Relaxed structures: P21/c MoO2(10-1) on P-6m2 NbN(10-10)

3 cells of MoO2(10-1) on 10 of NbN(10-10), with [101] along [0001]; the film is strained by +3.2% and +1.0% in the plane and −2.5% along its normal. The learned potential PET-MAD placed the film on the substrate, for up to three pairs of terminations. DFT then relaxed up to 6 Å on each side of the interface, with the rest of the substrate held and the rest of the film rigid, and the same atoms of each slab alone.

The interface (30 Mo, 50 N, 50 Nb and 60 O atoms), relaxed in r2SCAN+rVV10:
190
Lattice="5.7455 0 0 0 14.7403 0 0 0 38.4" pbc="T T F"
Nb 0 2.946 7.3
Nb 2.872 2.946 7.3
Nb 0 5.895 7.3
Nb 2.872 5.895 7.3
Nb 0 8.843 7.3
Nb 2.872 8.843 7.3
Nb 0 11.791 7.3
Nb 2.872 11.791 7.3
Nb 0 14.739 7.3
Nb 2.872 14.739 7.3
N 1.434 1.471 8.142
N 4.307 1.471 8.142
N 1.434 4.419 8.142
N 4.307 4.419 8.142
N 1.434 7.367 8.142
N 4.307 7.367 8.142
N 1.434 10.315 8.142
N 4.307 10.315 8.142
N 1.434 13.263 8.142
N 4.307 13.263 8.142
Nb 2.872 1.473 9.826
Nb 5.744 1.473 9.826
Nb 2.872 4.421 9.826
Nb 5.744 4.421 9.826
Nb 2.872 7.369 9.826
Nb 5.744 7.369 9.826
Nb 2.872 10.317 9.826
Nb 5.744 10.317 9.826
Nb 2.872 13.265 9.826
Nb 5.744 13.265 9.826
N 1.434 -0.001 10.687
N 4.306 -0.001 10.687
N 1.434 2.947 10.687
N 4.306 2.947 10.687
N 1.434 5.895 10.687
N 4.306 5.895 10.687
N 1.434 8.843 10.687
N 4.306 8.843 10.687
N 1.434 11.791 10.687
N 4.306 11.791 10.687
Nb 0 0 12.39
Nb 2.873 0 12.39
Nb 0 2.948 12.39
Nb 2.873 2.948 12.39
Nb 0 5.896 12.39
Nb 2.873 5.896 12.39
Nb 0 8.844 12.39
Nb 2.873 8.844 12.39
Nb 0 11.792 12.39
Nb 2.873 11.792 12.39
N 1.436 1.474 13.242
N 4.309 1.474 13.242
N 1.436 4.422 13.242
N 4.309 4.422 13.242
N 1.436 7.37 13.242
N 4.309 7.37 13.242
N 1.436 10.318 13.242
N 4.309 10.318 13.242
N 1.436 13.266 13.242
N 4.309 13.266 13.242
Nb 0 1.482 14.931
Nb 2.873 1.483 14.93
Nb 0.001 10.322 14.936
Nb 2.873 10.324 14.933
Nb 0.001 13.241 14.94
Nb 2.873 13.246 14.933
Nb 0 4.442 14.997
Nb 2.872 4.442 14.987
Nb 0.001 7.34 14.976
Nb 2.872 7.342 14.966
N 1.434 8.839 15.735
N 4.313 8.837 15.736
N 1.438 14.71 15.72
N 4.308 14.711 15.722
N 1.437 2.979 15.809
N 4.308 2.981 15.806
N 1.439 11.8 15.815
N 4.308 11.804 15.815
N 1.438 5.892 15.909
N 4.306 5.895 15.908
Nb -0.001 0.026 17.444
Nb 2.877 0.017 17.443
Nb 2.876 8.906 17.442
Nb 5.743 8.926 17.447
Nb 2.881 2.887 17.557
Nb 5.74 2.912 17.574
Nb 2.877 11.765 17.581
Nb 5.742 11.793 17.648
Nb 2.878 5.916 17.701
Nb 5.738 5.953 17.773
N 1.411 1.373 17.928
N 4.335 1.381 17.924
N 1.424 10.25 18.092
N 4.322 10.264 18.077
N 1.451 7.541 18.151
N 4.289 7.544 18.189
N 1.468 13.348 18.232
N 4.278 13.355 18.273
N 1.465 4.404 18.404
N 4.28 4.395 18.408
O 2.869 2.279 19.565
O 5.741 2.615 19.628
O 2.867 11.684 19.637
O 5.737 11.932 19.711
O 2.838 6.406 19.785
O 5.741 6.601 19.855
Mo 1.588 7.965 20.161
Mo 1.611 13.107 20.246
Mo 1.613 3.568 20.315
Mo 4.139 7.888 20.262
Mo 4.136 13.035 20.347
Mo 4.156 3.431 20.479
O 0.029 9.159 21.096
O 0.026 14.223 21.088
O 2.834 9.276 21.152
O 2.846 14.346 21.224
O 0.021 4.381 21.337
O 2.856 4.51 21.507
O 1.431 2.091 21.672
O 1.442 11.852 21.719
O 4.232 1.953 21.787
O 1.469 7.01 21.849
O 4.23 11.686 21.805
O 4.218 6.825 21.915
Mo 0.138 0.845 22.534
Mo 0.13 10.558 22.482
Mo 2.654 0.925 22.704
Mo 0.142 5.782 22.656
Mo 2.666 10.632 22.661
Mo 2.67 5.859 22.886
O 4.312 9.659 23.545
O 4.308 14.634 23.574
O 4.319 4.854 23.683
O 1.332 9.533 23.693
O 1.336 14.512 23.714
O 1.335 4.715 23.832
O 5.712 2.24 23.94
O 5.716 12.025 23.947
O 5.699 7.142 23.998
O 2.746 2.349 24.104
O 2.748 12.112 24.099
O 2.755 7.279 24.2
Mo 4.397 3.351 24.943
Mo 4.397 8.265 24.943
Mo 4.397 13.178 24.943
Mo 1.167 3.256 25.126
Mo 1.167 8.169 25.126
Mo 1.167 13.083 25.126
O 2.811 4.238 25.999
O 2.811 9.151 25.999
O 2.811 14.065 25.999
O 5.609 4.329 26.186
O 5.609 9.242 26.186
O 5.609 14.155 26.186
O 4.242 1.907 26.286
O 4.242 6.821 26.286
O 4.242 11.734 26.286
O 1.258 1.778 26.457
O 1.258 6.692 26.457
O 1.258 11.605 26.457
Mo 2.905 0.812 27.306
Mo 2.905 5.725 27.306
Mo 2.905 10.638 27.306
Mo 5.432 0.863 27.448
Mo 5.432 5.776 27.448
Mo 5.432 10.69 27.448
O 1.365 4.807 28.399
O 1.365 9.72 28.399
O 1.365 14.634 28.399
O 4.1 4.716 28.543
O 4.1 9.629 28.543
O 4.1 14.543 28.543
O 2.748 2.222 28.718
O 2.748 7.135 28.718
O 2.748 12.049 28.718
O 5.567 2.251 28.913
O 5.567 7.164 28.913
O 5.567 12.078 28.913
Mo 1.354 3.391 29.627
Mo 1.354 8.305 29.627
Mo 1.354 13.218 29.627
Mo 4.003 3.324 29.803
Mo 4.003 8.237 29.803
Mo 4.003 13.15 29.803
O 5.593 3.937 30.704
O 5.593 8.85 30.704
O 5.593 13.764 30.704
O 2.601 3.349 31.083
O 2.601 8.262 31.083
O 2.601 13.175 31.083

The strained slab of P21/c MoO2(10-1) alone (30 Mo and 60 O atoms), relaxed in r2SCAN+rVV10:
90
Lattice="5.7455 0 0 0 14.7403 0 0 0 25.6" pbc="T T F"
O 2.999 3.384 6.771
O 2.999 8.296 6.771
O 2.999 13.211 6.771
O 5.743 2.53 7.204
O 5.743 7.443 7.204
O 5.743 12.357 7.204
Mo 1.564 3.271 7.974
Mo 1.564 8.184 7.974
Mo 1.564 13.098 7.974
Mo 4.252 3.203 8.21
Mo 4.252 8.116 8.21
Mo 4.252 13.03 8.21
O 0.03 4.343 8.894
O 0.03 9.257 8.894
O 0.03 14.17 8.894
O 2.844 4.357 9.123
O 2.844 9.27 9.123
O 2.844 14.184 9.123
O 1.485 1.918 9.32
O 1.485 6.832 9.32
O 1.485 11.745 9.32
O 4.236 1.782 9.443
O 4.236 6.696 9.443
O 4.236 11.609 9.443
Mo 0.155 0.831 10.382
Mo 0.155 5.745 10.382
Mo 0.155 10.658 10.382
Mo 2.658 0.864 10.519
Mo 2.658 5.778 10.519
Mo 2.658 10.691 10.519
O 4.319 4.804 11.363
O 4.319 9.718 11.363
O 4.319 14.631 11.363
O 1.338 4.681 11.55
O 1.338 9.594 11.55
O 1.338 14.507 11.55
O 5.722 2.235 11.681
O 5.722 7.148 11.681
O 5.722 12.061 11.681
O 2.758 2.339 11.853
O 2.758 7.252 11.853
O 2.758 12.166 11.853
Mo 4.408 3.338 12.709
Mo 4.408 8.252 12.709
Mo 4.408 13.165 12.709
Mo 1.178 3.243 12.893
Mo 1.178 8.156 12.893
Mo 1.178 13.07 12.893
O 2.822 4.225 13.766
O 2.822 9.138 13.766
O 2.822 14.052 13.766
O 5.619 4.316 13.953
O 5.619 9.229 13.953
O 5.619 14.143 13.953
O 4.253 1.895 14.052
O 4.253 6.808 14.052
O 4.253 11.722 14.052
O 1.269 1.766 14.223
O 1.269 6.679 14.223
O 1.269 11.592 14.223
Mo 2.916 0.799 15.073
Mo 2.916 5.712 15.073
Mo 2.916 10.626 15.073
Mo 5.443 0.85 15.214
Mo 5.443 5.764 15.214
Mo 5.443 10.677 15.214
O 1.376 4.794 16.165
O 1.376 9.707 16.165
O 1.376 14.621 16.165
O 4.111 4.703 16.309
O 4.111 9.616 16.309
O 4.111 14.53 16.309
O 2.759 2.209 16.484
O 2.759 7.122 16.484
O 2.759 12.036 16.484
O 5.578 2.238 16.679
O 5.578 7.151 16.679
O 5.578 12.065 16.679
Mo 1.365 3.379 17.393
Mo 1.365 8.292 17.393
Mo 1.365 13.206 17.393
Mo 4.014 3.311 17.57
Mo 4.014 8.224 17.57
Mo 4.014 13.137 17.57
O 5.604 3.924 18.471
O 5.604 8.837 18.471
O 5.604 13.751 18.471
O 2.612 3.336 18.849
O 2.612 8.249 18.849
O 2.612 13.163 18.849
